Relaxed structures: Fd-3m Ge(111) on P-3m1 La2O3(0001)

1 cell of Ge(111) on 1 of La2O3(0001), with [1-10] along [11-20]; the film is strained by −1.9% and −1.9% in the plane and +1.2% along its normal. The learned potential PET-MAD placed the film on the substrate, for up to three pairs of terminations. DFT then relaxed up to 6 Å on each side of the interface, with the rest of the substrate held and the rest of the film rigid, and the same atoms of each slab alone.

The interface (Ge14HLa6O9), relaxed in r2SCAN+rVV10:
30
Lattice="3.9241 0 0 -1.9621 3.3984 0 0 0 56" pbc="T T F"
O -0.001 2.262 7.51
La 1.959 1.127 8.138
O 0.003 0.007 9.673
La -0.003 2.263 11.167
O 1.964 1.134 11.84
O 0 2.266 13.606
La 1.962 1.133 14.264
O 0 0 15.755
La 0 2.266 17.245
O 1.962 1.133 17.904
O -0.001 2.267 19.691
La 1.96 1.134 20.352
O 3.922 0.002 21.829
La -0.005 2.27 23.341
O 1.959 1.136 23.877
Ge -1.938 3.39 26.241
Ge 0.026 2.257 27.068
Ge 0.046 2.247 29.524
Ge 2.008 1.114 30.365
Ge 2.002 1.118 32.818
Ge -1.923 3.384 33.671
Ge -1.922 3.384 36.122
Ge 0.04 2.251 36.975
Ge 0.04 2.251 39.427
Ge 2.001 1.119 40.28
Ge 2.008 1.117 42.729
Ge -1.915 3.384 43.584
Ge -1.909 3.387 46.027
Ge 0.053 2.254 46.843
H 0.059 2.256 48.383

The strained slab of Fd-3m Ge(111) alone (Ge14H), relaxed in r2SCAN+rVV10:
15
Lattice="3.9241 0 0 -1.9621 3.3984 0 0 0 35.84" pbc="T T F"
Ge -0.009 0.017 6.911
Ge -0.016 2.287 7.728
Ge 0.039 2.252 10.191
Ge 1.997 1.122 11.035
Ge 1.989 1.127 13.486
Ge -1.935 3.392 14.339
Ge -1.935 3.392 16.79
Ge 0.027 2.26 17.643
Ge 0.027 2.259 20.095
Ge 1.989 1.127 20.948
Ge 1.995 1.126 23.397
Ge -1.927 3.392 24.251
Ge -1.922 3.395 26.695
Ge 0.041 2.262 27.511
H 0.046 2.264 29.051
